Relaxed structures from a DFT study of an adlayer of atomic H on Si-terminated MnP-type RhSi(011) (axes b < a < c)

They can include metastable forms and reference structures, such as a clean host or a free molecule. Learned potentials proposed many of the starting structures, and made any amorphous part.

A slab (H24Rh48Si48), relaxed in rev-vdW-DF2 with the first 48 atoms held:
120
Lattice="13.2151 0 0 -5.5688 11.9845 0 0 0 22.5" pbc="T T F"
Si 12.645 1.027 6
Si 5.431 1.414 6
Si 7.949 4.023 6
Si 0.735 4.41 6
Si 3.253 7.019 6
Si 9.255 7.406 6
Si -1.443 10.016 6
Si 4.559 10.403 6
Rh 10.353 0.718 6.726
Rh 1.421 2.201 6.726
Rh 5.657 3.714 6.726
Rh 9.94 5.197 6.726
Rh 0.961 6.71 6.726
Rh 5.244 8.194 6.726
Rh -3.735 9.707 6.726
Rh 0.548 11.19 6.726
Rh 3.475 0.243 6.992
Rh 7.711 1.756 6.992
Rh -1.221 3.239 6.992
Rh 3.015 4.752 6.992
Rh 7.298 6.235 6.992
Rh -1.681 7.748 6.992
Rh 2.602 9.231 6.992
Rh 6.838 10.744 6.992
Si 3.701 2.543 7.718
Si 9.702 2.93 7.718
Si -0.995 5.539 7.718
Si 5.006 5.926 7.718
Si 7.524 8.535 7.718
Si 0.31 8.922 7.718
Si 2.828 11.531 7.718
Si -4.386 11.918 7.718
Si 0.161 2.173 8.795
Si 6.162 2.559 8.795
Si 8.68 5.169 8.795
Si 1.466 5.556 8.795
Si 3.984 8.165 8.795
Si -3.23 8.552 8.795
Si -0.712 11.161 8.795
Si 5.289 11.548 8.795
Rh 6.848 0.35 9.521
Rh 11.084 1.863 9.521
Rh 2.152 3.346 9.521
Rh 6.388 4.859 9.521
Rh -2.544 6.343 9.521
Rh 1.692 7.856 9.521
Rh 5.975 9.339 9.521
Rh -3.004 10.852 9.521
Rh 8.04 7.362 9.717
Rh 4.231 1.389 9.776
Rh 8.435 2.928 9.76
Rh -0.463 4.386 9.757
Rh 3.737 5.923 9.759
Rh -0.955 8.933 9.782
Rh 3.355 10.384 9.765
Rh 7.567 11.906 9.773
Si 9.107 0.732 10.435
Si 1.957 1.065 10.444
Si 4.406 3.724 10.436
Si 10.48 4.071 10.433
Si -0.293 6.723 10.426
Si 5.772 7.075 10.408
Si 8.227 9.681 10.457
Si 1.076 10.069 10.451
Si 5.604 0.288 11.637
Si 9.418 6.281 11.643
Si 4.698 9.272 11.648
Si -2.544 9.698 11.643
Si 11.558 0.68 11.664
Si 0.882 3.261 11.655
Si 6.849 3.672 11.654
Si 2.142 6.678 11.653
Rh 7.094 6 12.201
Rh 7.58 1.468 12.273
Rh 11.781 2.982 12.267
Rh 2.872 4.467 12.261
Rh -1.843 7.461 12.271
Rh 2.379 8.976 12.269
Rh 6.687 10.436 12.293
Rh 3.285 0.021 12.381
Rh 0.602 0.952 12.404
Rh 4.886 2.454 12.4
Rh 9.111 3.974 12.378
Rh 0.178 5.429 12.373
Rh 4.413 6.966 12.367
Rh 8.737 8.487 12.375
Rh 4.012 11.435 12.386
Rh -0.268 9.951 12.475
Si 6.456 8.152 13.243
Si 9.806 1.825 13.292
Si 2.622 2.222 13.314
Si 5.108 4.824 13.275
Si -2.052 5.168 13.288
Si 0.411 7.772 13.312
Si -4.299 10.779 13.308
Si 1.793 11.171 13.307
H -1.319 10.923 13.436
H 7.414 1.621 13.837
H -1.217 2.908 13.83
H 2.728 4.691 13.819
H 7.339 5.913 13.764
H -2.193 7.66 13.808
H 2.596 8.899 13.834
H 3.382 0.326 13.934
H 0.449 5.452 13.947
H 4.436 7.297 13.932
H 6.504 10.603 13.853
H 0.561 1.191 13.986
H 5.148 2.558 13.975
H 9.121 4.255 13.95
H 4.284 11.554 13.956
H -0.295 9.687 14.067
H 6.397 8.199 14.739
H 9.979 1.719 14.772
H 2.413 2.378 14.784
H 5.312 4.743 14.752
H -2.217 5.277 14.768
H 0.63 7.606 14.779
H -4.083 10.575 14.778
H 1.601 11.281 14.785

A slab (H28Rh48Si48), relaxed in rev-vdW-DF2 with the first 48 atoms held:
124
Lattice="13.2151 0 0 -5.5688 11.9845 0 0 0 22.5" pbc="T T F"
Si 12.645 1.027 6
Si 5.431 1.414 6
Si 7.949 4.023 6
Si 0.735 4.41 6
Si 3.253 7.019 6
Si 9.255 7.406 6
Si -1.443 10.016 6
Si 4.559 10.403 6
Rh 10.353 0.718 6.726
Rh 1.421 2.201 6.726
Rh 5.657 3.714 6.726
Rh 9.94 5.197 6.726
Rh 0.961 6.71 6.726
Rh 5.244 8.194 6.726
Rh -3.735 9.707 6.726
Rh 0.548 11.19 6.726
Rh 3.475 0.243 6.992
Rh 7.711 1.756 6.992
Rh -1.221 3.239 6.992
Rh 3.015 4.752 6.992
Rh 7.298 6.235 6.992
Rh -1.681 7.748 6.992
Rh 2.602 9.231 6.992
Rh 6.838 10.744 6.992
Si 3.701 2.543 7.718
Si 9.702 2.93 7.718
Si -0.995 5.539 7.718
Si 5.006 5.926 7.718
Si 7.524 8.535 7.718
Si 0.31 8.922 7.718
Si 2.828 11.531 7.718
Si -4.386 11.918 7.718
Si 0.161 2.173 8.795
Si 6.162 2.559 8.795
Si 8.68 5.169 8.795
Si 1.466 5.556 8.795
Si 3.984 8.165 8.795
Si -3.23 8.552 8.795
Si -0.712 11.161 8.795
Si 5.289 11.548 8.795
Rh 6.848 0.35 9.521
Rh 11.084 1.863 9.521
Rh 2.152 3.346 9.521
Rh 6.388 4.859 9.521
Rh -2.544 6.343 9.521
Rh 1.692 7.856 9.521
Rh 5.975 9.339 9.521
Rh -3.004 10.852 9.521
Rh 4.225 1.386 9.778
Rh 8.437 2.931 9.778
Rh -0.471 4.382 9.778
Rh 3.741 5.927 9.778
Rh 8.048 7.378 9.778
Rh -0.954 8.923 9.778
Rh 3.352 10.374 9.777
Rh 7.565 11.919 9.778
Si 9.102 0.727 10.437
Si 4.406 3.723 10.437
Si -0.29 6.72 10.437
Si 8.229 9.716 10.436
Si 1.945 1.07 10.454
Si 10.465 4.066 10.455
Si 5.769 7.062 10.454
Si 1.073 10.059 10.455
Si 5.598 0.275 11.619
Si 11.532 0.682 11.619
Si 0.902 3.272 11.619
Si 6.836 3.678 11.619
Si 9.421 6.267 11.619
Si 2.14 6.674 11.619
Si 4.725 9.264 11.619
Si -2.556 9.67 11.619
Rh 7.568 1.464 12.278
Rh 2.872 4.46 12.278
Rh -1.824 7.456 12.279
Rh 6.695 10.452 12.278
Rh 4.878 2.429 12.403
Rh 11.783 2.987 12.392
Rh 0.182 5.426 12.403
Rh 7.087 5.983 12.392
Rh 8.701 8.422 12.403
Rh 2.391 8.98 12.392
Rh 4.005 11.417 12.403
Rh -2.305 11.975 12.391
Rh 0.614 0.962 12.484
Rh 9.134 3.958 12.485
Rh 4.438 6.954 12.484
Rh -0.258 9.95 12.485
Si 9.795 1.768 13.338
Si 2.644 2.227 13.335
Si 5.098 4.764 13.338
Si -2.051 5.223 13.335
Si 0.403 7.761 13.338
Si 6.468 8.219 13.335
Si -4.293 10.757 13.337
Si 1.771 11.215 13.335
H -0.424 1.944 13.447
H 8.093 4.938 13.447
H 3.399 7.937 13.447
H -1.299 10.932 13.447
H 7.349 1.63 13.832
H 2.653 4.627 13.832
H -2.044 7.621 13.833
H 6.476 10.618 13.832
H 3.358 0.268 13.946
H -1.338 3.264 13.947
H 7.182 6.261 13.946
H 2.488 9.259 13.946
H 5.102 2.391 13.988
H 0.406 5.387 13.988
H 8.927 8.386 13.987
H 4.229 11.379 13.988
H 0.526 0.625 14.068
H 9.045 3.618 14.069
H 4.351 6.62 14.069
H -0.348 9.611 14.069
H 10.008 1.591 14.806
H 2.419 2.363 14.806
H 5.312 4.588 14.806
H -2.275 5.359 14.806
H 0.616 7.584 14.806
H 6.243 8.356 14.805
H -4.079 10.581 14.805
H 1.547 11.352 14.806

A slab (H28Rh48Si48), relaxed in rev-vdW-DF2 with the first 48 atoms held:
124
Lattice="13.2151 0 0 -5.5688 11.9845 0 0 0 22.5" pbc="T T F"
Si 12.645 1.027 6
Si 5.431 1.414 6
Si 7.949 4.023 6
Si 0.735 4.41 6
Si 3.253 7.019 6
Si 9.255 7.406 6
Si -1.443 10.016 6
Si 4.559 10.403 6
Rh 10.353 0.718 6.726
Rh 1.421 2.201 6.726
Rh 5.657 3.714 6.726
Rh 9.94 5.197 6.726
Rh 0.961 6.71 6.726
Rh 5.244 8.194 6.726
Rh -3.735 9.707 6.726
Rh 0.548 11.19 6.726
Rh 3.475 0.243 6.992
Rh 7.711 1.756 6.992
Rh -1.221 3.239 6.992
Rh 3.015 4.752 6.992
Rh 7.298 6.235 6.992
Rh -1.681 7.748 6.992
Rh 2.602 9.231 6.992
Rh 6.838 10.744 6.992
Si 3.701 2.543 7.718
Si 9.702 2.93 7.718
Si -0.995 5.539 7.718
Si 5.006 5.926 7.718
Si 7.524 8.535 7.718
Si 0.31 8.922 7.718
Si 2.828 11.531 7.718
Si -4.386 11.918 7.718
Si 0.161 2.173 8.795
Si 6.162 2.559 8.795
Si 8.68 5.169 8.795
Si 1.466 5.556 8.795
Si 3.984 8.165 8.795
Si -3.23 8.552 8.795
Si -0.712 11.161 8.795
Si 5.289 11.548 8.795
Rh 6.848 0.35 9.521
Rh 11.084 1.863 9.521
Rh 2.152 3.346 9.521
Rh 6.388 4.859 9.521
Rh -2.544 6.343 9.521
Rh 1.692 7.856 9.521
Rh 5.975 9.339 9.521
Rh -3.004 10.852 9.521
Rh 4.236 1.397 9.777
Rh 8.441 2.923 9.819
Rh -0.46 4.393 9.777
Rh 3.745 5.919 9.819
Rh 8.059 7.389 9.777
Rh -0.951 8.915 9.819
Rh 3.363 10.385 9.777
Rh 7.568 11.912 9.819
Si 9.092 0.724 10.449
Si 4.397 3.72 10.449
Si -0.299 6.717 10.449
Si 8.22 9.713 10.45
Si 1.956 1.078 10.455
Si 10.475 4.074 10.455
Si 5.779 7.07 10.455
Si 1.083 10.066 10.455
Si 5.614 0.287 11.631
Si 11.56 0.696 11.589
Si 0.918 3.283 11.631
Si 6.864 3.692 11.59
Si 9.437 6.279 11.631
Si 2.168 6.688 11.59
Si 4.741 9.275 11.631
Si -2.528 9.684 11.589
Rh 11.814 2.981 12.3
Rh 7.118 5.977 12.301
Rh 2.421 8.973 12.3
Rh -2.274 11.969 12.3
Rh 7.57 1.466 12.396
Rh 4.908 2.458 12.414
Rh 2.874 4.462 12.396
Rh 0.212 5.454 12.414
Rh -1.822 7.458 12.396
Rh 8.731 8.45 12.415
Rh 6.697 10.454 12.396
Rh 4.035 11.446 12.414
Rh 0.638 0.998 12.484
Rh 9.157 3.994 12.484
Rh 4.461 6.99 12.484
Rh -0.235 9.986 12.484
Si 9.936 1.764 13.314
Si 5.24 4.76 13.314
Si 0.544 7.756 13.314
Si -4.152 10.752 13.314
Si 2.733 2.119 13.401
H 8.208 2.795 13.431
Si -1.964 5.115 13.4
H 3.512 5.791 13.431
Si 6.555 8.112 13.4
H -1.186 8.788 13.43
Si 1.86 11.108 13.4
H 7.334 11.784 13.431
H 7.067 1.109 13.866
H -1.148 2.866 13.854
H 2.372 4.106 13.867
H 7.372 5.864 13.854
H -2.324 7.102 13.866
H 2.676 8.863 13.854
H 6.195 10.098 13.866
H -2.019 11.856 13.854
H 0.729 1.538 13.985
H 5.12 2.406 14.004
H 9.247 4.534 13.986
H 0.424 5.4 14.004
H 4.551 7.532 13.985
H 8.943 8.398 14.004
H -0.144 10.526 13.985
H 4.246 11.396 14.003
H 10.049 1.692 14.801
H 5.352 4.689 14.8
H 0.656 7.685 14.8
H -4.04 10.681 14.8
H 2.63 2.152 14.894
H -2.067 5.149 14.894
H 6.452 8.146 14.894
H 1.757 11.141 14.894

A slab (H28Rh48Si48), relaxed in rev-vdW-DF2 with the first 48 atoms held:
124
Lattice="13.2151 0 0 -5.5688 11.9845 0 0 0 22.5" pbc="T T F"
Si 12.645 1.027 6
Si 5.431 1.414 6
Si 7.949 4.023 6
Si 0.735 4.41 6
Si 3.253 7.019 6
Si 9.255 7.406 6
Si -1.443 10.016 6
Si 4.559 10.403 6
Rh 10.353 0.718 6.726
Rh 1.421 2.201 6.726
Rh 5.657 3.714 6.726
Rh 9.94 5.197 6.726
Rh 0.961 6.71 6.726
Rh 5.244 8.194 6.726
Rh -3.735 9.707 6.726
Rh 0.548 11.19 6.726
Rh 3.475 0.243 6.992
Rh 7.711 1.756 6.992
Rh -1.221 3.239 6.992
Rh 3.015 4.752 6.992
Rh 7.298 6.235 6.992
Rh -1.681 7.748 6.992
Rh 2.602 9.231 6.992
Rh 6.838 10.744 6.992
Si 3.701 2.543 7.718
Si 9.702 2.93 7.718
Si -0.995 5.539 7.718
Si 5.006 5.926 7.718
Si 7.524 8.535 7.718
Si 0.31 8.922 7.718
Si 2.828 11.531 7.718
Si -4.386 11.918 7.718
Si 0.161 2.173 8.795
Si 6.162 2.559 8.795
Si 8.68 5.169 8.795
Si 1.466 5.556 8.795
Si 3.984 8.165 8.795
Si -3.23 8.552 8.795
Si -0.712 11.161 8.795
Si 5.289 11.548 8.795
Rh 6.848 0.35 9.521
Rh 11.084 1.863 9.521
Rh 2.152 3.346 9.521
Rh 6.388 4.859 9.521
Rh -2.544 6.343 9.521
Rh 1.692 7.856 9.521
Rh 5.975 9.339 9.521
Rh -3.004 10.852 9.521
Rh 4.227 1.386 9.78
Rh 8.438 2.932 9.776
Rh -0.467 4.389 9.764
Rh 3.744 5.93 9.782
Rh 8.05 7.383 9.792
Rh -0.953 8.922 9.779
Rh 3.355 10.375 9.78
Rh 7.562 11.91 9.815
Si 9.098 0.726 10.436
Si 4.406 3.725 10.433
Si 10.466 4.076 10.449
Si -0.287 6.721 10.434
Si 1.95 1.066 10.456
Si 5.77 7.067 10.46
Si 8.222 9.713 10.456
Si 1.076 10.057 10.457
Si 5.61 0.274 11.617
Si 11.527 0.705 11.608
Si 0.889 3.269 11.636
Si 6.841 3.679 11.618
Si 9.428 6.275 11.627
Si 2.151 6.682 11.623
Si 4.738 9.276 11.61
Si -2.535 9.665 11.603
Rh 7.576 1.467 12.283
Rh 11.785 2.984 12.284
Rh 2.871 4.452 12.28
Rh -1.82 7.449 12.287
Rh 4.891 2.429 12.396
Rh 0.191 5.429 12.394
Rh 7.093 5.979 12.398
Rh 8.703 8.44 12.432
Rh 2.403 8.986 12.397
Rh 6.685 10.476 12.39
Rh 4.011 11.429 12.408
Rh -2.294 11.981 12.411
Rh 0.616 0.987 12.473
Rh 9.131 3.962 12.477
Rh 4.457 6.971 12.5
Rh -0.249 9.95 12.487
Si 9.838 1.792 13.321
Si 5.094 4.766 13.338
Si -2.023 5.176 13.32
Si 0.414 7.76 13.339
Si -4.202 10.728 13.336
Si 1.779 11.221 13.339
Si 2.667 2.226 13.35
Si 6.489 8.177 13.386
H 7.292 11.806 13.426
H 8.133 4.96 13.454
H 3.422 7.955 13.459
H -1.261 10.95 13.456
H 7.383 1.632 13.841
H -1.229 2.908 13.848
H 2.643 4.647 13.83
H -2.037 7.558 13.847
H 6.132 10.242 13.859
H 3.397 0.31 13.959
H 0.674 1.512 13.98
H 5.163 2.408 13.971
H 0.389 5.367 13.981
H 7.17 6.169 13.964
H 8.91 8.38 14.024
H 2.484 9.256 13.953
H 4.175 11.397 14.002
H 9.075 3.627 14.062
H 4.34 6.604 14.077
H -0.346 9.579 14.066
H 10.062 1.608 14.785
H 2.512 2.377 14.829
H 5.306 4.585 14.806
H -2.229 5.278 14.796
H 0.633 7.572 14.805
H -4.108 10.675 14.826
H 1.542 11.355 14.808
H 6.284 8.255 14.865

A slab (H28Rh48Si48), relaxed in rev-vdW-DF2 with the first 48 atoms held:
124
Lattice="13.2151 0 0 -5.5688 11.9845 0 0 0 22.5" pbc="T T F"
Si 12.645 1.027 6
Si 5.431 1.414 6
Si 7.949 4.023 6
Si 0.735 4.41 6
Si 3.253 7.019 6
Si 9.255 7.406 6
Si -1.443 10.016 6
Si 4.559 10.403 6
Rh 10.353 0.718 6.726
Rh 1.421 2.201 6.726
Rh 5.657 3.714 6.726
Rh 9.94 5.197 6.726
Rh 0.961 6.71 6.726
Rh 5.244 8.194 6.726
Rh -3.735 9.707 6.726
Rh 0.548 11.19 6.726
Rh 3.475 0.243 6.992
Rh 7.711 1.756 6.992
Rh -1.221 3.239 6.992
Rh 3.015 4.752 6.992
Rh 7.298 6.235 6.992
Rh -1.681 7.748 6.992
Rh 2.602 9.231 6.992
Rh 6.838 10.744 6.992
Si 3.701 2.543 7.718
Si 9.702 2.93 7.718
Si -0.995 5.539 7.718
Si 5.006 5.926 7.718
Si 7.524 8.535 7.718
Si 0.31 8.922 7.718
Si 2.828 11.531 7.718
Si -4.386 11.918 7.718
Si 0.161 2.173 8.795
Si 6.162 2.559 8.795
Si 8.68 5.169 8.795
Si 1.466 5.556 8.795
Si 3.984 8.165 8.795
Si -3.23 8.552 8.795
Si -0.712 11.161 8.795
Si 5.289 11.548 8.795
Rh 6.848 0.35 9.521
Rh 11.084 1.863 9.521
Rh 2.152 3.346 9.521
Rh 6.388 4.859 9.521
Rh -2.544 6.343 9.521
Rh 1.692 7.856 9.521
Rh 5.975 9.339 9.521
Rh -3.004 10.852 9.521
Rh 4.228 1.39 9.785
Rh 8.439 2.932 9.782
Rh -0.476 4.381 9.81
Rh 3.744 5.929 9.773
Rh 8.056 7.386 9.789
Rh -0.953 8.919 9.785
Rh 3.358 10.383 9.77
Rh 7.563 11.914 9.812
Si 9.103 0.73 10.431
Si 4.406 3.728 10.439
Si 5.784 7.064 10.438
Si 1.952 1.061 10.452
Si 10.462 4.066 10.471
Si -0.278 6.71 10.451
Si 8.217 9.716 10.455
Si 1.076 10.064 10.452
Si 5.603 0.279 11.619
Si 11.522 0.715 11.595
Si 0.909 3.267 11.599
Si 6.85 3.688 11.62
Si 9.421 6.285 11.602
Si 2.16 6.691 11.647
Si 4.714 9.28 11.637
Si -2.542 9.67 11.599
Rh 7.564 1.464 12.273
Rh 2.872 4.468 12.29
Rh -1.816 7.459 12.309
Rh 2.391 8.98 12.301
Rh 3.271 0.009 12.409
Rh 4.896 2.448 12.4
Rh 11.797 2.964 12.38
Rh 7.101 5.983 12.397
Rh 4.437 6.973 12.402
Rh 8.701 8.443 12.43
Rh 6.679 10.479 12.383
Rh 4.013 11.449 12.411
Rh 0.617 0.998 12.468
Rh 9.157 3.975 12.513
Rh 0.196 5.447 12.478
Rh -0.266 9.964 12.481
Si 2.663 2.236 13.347
Si 5.08 4.803 13.317
Si -4.206 10.731 13.335
Si 1.799 11.181 13.324
Si 9.767 1.782 13.384
H -0.49 4.109 13.431
Si -2.116 5.273 13.352
Si 0.444 7.822 13.35
Si 6.458 8.167 13.357
H 7.313 11.789 13.423
H 8.117 4.965 13.464
H -1.299 10.94 13.458
H 7.316 1.572 13.83
H 2.746 4.696 13.847
H 6.11 10.255 13.847
H 11.688 2.389 13.861
H -2.021 7.644 13.863
H 2.622 8.898 13.86
H 3.418 0.356 13.95
H 0.7 1.51 13.979
H 5.17 2.522 13.975
H 0.685 5.645 13.977
H 7.164 6.194 13.961
H 4.35 7.208 13.983
H 8.896 8.393 14.023
H 4.145 11.329 14.007
H 9.048 3.542 14.084
H -0.342 9.676 14.073
H 2.499 2.397 14.825
H 5.253 4.691 14.798
H -2.225 5.321 14.841
H 0.638 7.677 14.824
H 6.269 8.253 14.837
H -4.104 10.682 14.825
H 1.578 11.296 14.797
H 9.92 1.562 14.855

A slab (H32Rh48Si48), relaxed in rev-vdW-DF2 with the first 48 atoms held:
128
Lattice="13.2151 0 0 -5.5688 11.9845 0 0 0 22.5" pbc="T T F"
Si 12.645 1.027 6
Si 5.431 1.414 6
Si 7.949 4.023 6
Si 0.735 4.41 6
Si 3.253 7.019 6
Si 9.255 7.406 6
Si -1.443 10.016 6
Si 4.559 10.403 6
Rh 10.353 0.718 6.726
Rh 1.421 2.201 6.726
Rh 5.657 3.714 6.726
Rh 9.94 5.197 6.726
Rh 0.961 6.71 6.726
Rh 5.244 8.194 6.726
Rh -3.735 9.707 6.726
Rh 0.548 11.19 6.726
Rh 3.475 0.243 6.992
Rh 7.711 1.756 6.992
Rh -1.221 3.239 6.992
Rh 3.015 4.752 6.992
Rh 7.298 6.235 6.992
Rh -1.681 7.748 6.992
Rh 2.602 9.231 6.992
Rh 6.838 10.744 6.992
Si 3.701 2.543 7.718
Si 9.702 2.93 7.718
Si -0.995 5.539 7.718
Si 5.006 5.926 7.718
Si 7.524 8.535 7.718
Si 0.31 8.922 7.718
Si 2.828 11.531 7.718
Si -4.386 11.918 7.718
Si 0.161 2.173 8.795
Si 6.162 2.559 8.795
Si 8.68 5.169 8.795
Si 1.466 5.556 8.795
Si 3.984 8.165 8.795
Si -3.23 8.552 8.795
Si -0.712 11.161 8.795
Si 5.289 11.548 8.795
Rh 6.848 0.35 9.521
Rh 11.084 1.863 9.521
Rh 2.152 3.346 9.521
Rh 6.388 4.859 9.521
Rh -2.544 6.343 9.521
Rh 1.692 7.856 9.521
Rh 5.975 9.339 9.521
Rh -3.004 10.852 9.521
Rh 4.232 1.398 9.814
Rh -0.457 4.417 9.83
Rh 3.74 5.915 9.766
Rh 8.041 7.383 9.821
Rh -0.936 8.932 9.828
Rh 3.363 10.395 9.77
Rh 8.453 2.933 9.86
Rh 7.579 11.916 9.863
Si 4.392 3.733 10.445
Si 9.105 0.716 10.464
Si 1.953 1.069 10.484
Si 10.476 4.077 10.482
Si -0.289 6.718 10.502
Si 5.744 7.07 10.467
Si 8.228 9.693 10.495
Si 1.09 10.066 10.48
Si 5.632 0.304 11.617
Si 11.541 0.713 11.553
Si 0.944 3.293 11.566
Si 6.842 3.678 11.554
Si 9.445 6.324 11.581
Si 2.176 6.717 11.562
Si 4.753 9.307 11.605
Si -2.555 9.697 11.552
Rh -1.387 3.008 12.323
Rh 2.885 4.52 12.349
Rh 2.419 8.987 12.291
Rh 3.292 0.035 12.433
Rh 7.586 1.468 12.402
Rh 4.915 2.477 12.44
Rh 7.088 5.979 12.396
Rh -1.805 7.496 12.37
Rh 6.713 10.494 12.415
Rh 4.489 7.054 12.485
Rh 4.062 11.481 12.466
Rh 0.657 1.038 12.608
Rh 9.174 3.997 12.619
Rh 0.219 5.509 12.638
Rh 8.717 8.493 12.576
Rh -0.215 10.016 12.588
Si 9.973 1.762 13.372
Si 2.72 2.298 13.427
Si 5.192 4.759 13.361
Si -2.091 5.322 13.431
Si 0.615 7.837 13.423
Si -4.161 10.775 13.401
H -0.641 1.999 13.495
H 8.156 2.751 13.46
H -0.647 4.109 13.507
H 1.633 4.735 13.508
H 8.041 4.988 13.481
H 3.658 5.681 13.519
H -3.1 7.885 13.513
H 3.418 8.187 13.493
Si 6.449 8.219 13.456
H -1.049 8.636 13.537
H -1.447 10.887 13.468
Si 1.975 11.081 13.512
H 7.351 11.773 13.486
H 3.49 0.484 13.948
H 7.078 0.988 13.853
H 6.127 10.235 13.877
H 5.182 2.435 14.022
H 7.129 6.195 13.956
H 0.931 1.347 14.146
H 8.316 8.216 14.143
H 0.138 10.431 14.091
H 4.104 11.21 14.068
H 9.404 4.106 14.189
H 0.343 5.808 14.197
H 5.376 4.662 14.84
H 10.083 1.678 14.86
H 2.582 2.456 14.912
H -2.192 5.406 14.921
H 0.764 7.836 14.911
H 6.155 8.267 14.926
H -4.039 10.715 14.891
H 1.844 11.139 15.007
H 3.398 6.873 15.969
H 3.142 6.491 16.563

A slab (H32Rh48Si48), relaxed in rev-vdW-DF2 with the first 48 atoms held:
128
Lattice="13.2151 0 0 -5.5688 11.9845 0 0 0 22.5" pbc="T T F"
Si 12.645 1.027 6
Si 5.431 1.414 6
Si 7.949 4.023 6
Si 0.735 4.41 6
Si 3.253 7.019 6
Si 9.255 7.406 6
Si -1.443 10.016 6
Si 4.559 10.403 6
Rh 10.353 0.718 6.726
Rh 1.421 2.201 6.726
Rh 5.657 3.714 6.726
Rh 9.94 5.197 6.726
Rh 0.961 6.71 6.726
Rh 5.244 8.194 6.726
Rh -3.735 9.707 6.726
Rh 0.548 11.19 6.726
Rh 3.475 0.243 6.992
Rh 7.711 1.756 6.992
Rh -1.221 3.239 6.992
Rh 3.015 4.752 6.992
Rh 7.298 6.235 6.992
Rh -1.681 7.748 6.992
Rh 2.602 9.231 6.992
Rh 6.838 10.744 6.992
Si 3.701 2.543 7.718
Si 9.702 2.93 7.718
Si -0.995 5.539 7.718
Si 5.006 5.926 7.718
Si 7.524 8.535 7.718
Si 0.31 8.922 7.718
Si 2.828 11.531 7.718
Si -4.386 11.918 7.718
Si 0.161 2.173 8.795
Si 6.162 2.559 8.795
Si 8.68 5.169 8.795
Si 1.466 5.556 8.795
Si 3.984 8.165 8.795
Si -3.23 8.552 8.795
Si -0.712 11.161 8.795
Si 5.289 11.548 8.795
Rh 6.848 0.35 9.521
Rh 11.084 1.863 9.521
Rh 2.152 3.346 9.521
Rh 6.388 4.859 9.521
Rh -2.544 6.343 9.521
Rh 1.692 7.856 9.521
Rh 5.975 9.339 9.521
Rh -3.004 10.852 9.521
Rh 8.439 2.936 9.835
Rh -0.472 4.397 9.849
Rh 3.749 5.933 9.812
Rh -0.947 8.926 9.794
Rh 4.235 1.408 9.866
Rh 8.039 7.384 9.89
Rh 3.354 10.38 9.871
Rh 7.567 11.919 9.857
Si 9.105 0.729 10.451
Si 1.95 1.069 10.46
Si 4.431 3.731 10.463
Si 10.464 4.07 10.475
Si -0.271 6.727 10.457
Si 5.759 7.068 10.485
Si 8.23 9.716 10.479
Si 1.088 10.039 10.462
Si 5.621 0.267 11.549
Si 11.538 0.772 11.581
Si 0.909 3.305 11.569
Si 6.878 3.787 11.604
Si 9.452 6.3 11.568
Si 2.182 6.766 11.616
Si 4.778 9.314 11.566
Si -2.505 9.726 11.597
Rh 2.882 4.492 12.288
Rh -1.82 7.499 12.316
Rh 3.304 0.018 12.424
Rh 7.596 1.514 12.401
Rh -1.384 3.019 12.438
Rh 6.699 10.527 12.439
Rh 0.624 1.031 12.52
Rh 9.177 4.018 12.546
Rh 0.24 5.524 12.511
Rh 8.747 8.521 12.549
Rh -0.236 9.99 12.457
Rh 4.049 11.511 12.513
Rh 4.911 2.512 12.589
Rh 7.136 6.014 12.595
Rh 4.514 7.057 12.563
Rh 2.435 9.008 12.584
Si 2.567 2.303 13.345
H 4.286 1.06 13.432
Si 9.851 1.866 13.442
Si -2.082 5.309 13.354
Si 6.438 8.309 13.438
Si -4.193 10.834 13.408
Si 1.67 11.268 13.359
H 7.201 11.943 13.411
H 6.301 1.985 13.481
H -0.429 4.174 13.462
Si 5.009 4.888 13.488
Si 0.294 7.87 13.471
H 8.275 5.064 13.561
H 8.124 7.223 13.557
H 3.601 8.109 13.564
H 3.343 10.262 13.556
H 2.608 4.668 13.837
H 11.797 2.474 13.928
H -2.059 7.67 13.868
H 6.236 10.325 13.942
H -2.21 11.402 13.898
H 7.769 1.66 13.965
H 0.716 5.818 14.009
H -3.955 8.773 14.039
H 4.532 11.74 14.012
H 0.608 1.459 14.056
H 9.105 3.629 14.127
H 6.748 5.605 14.083
H 4.294 6.543 14.115
H 2.015 8.566 14.056
H -0.446 9.948 14.065
H 4.98 2.724 14.167
H 2.506 2.4 14.834
H -2.198 5.385 14.843
H 1.524 11.393 14.841
H 9.994 1.695 14.923
H 6.323 8.322 14.93
H -4.209 10.833 14.904
H 5.095 4.679 14.972
H 0.314 7.751 14.965
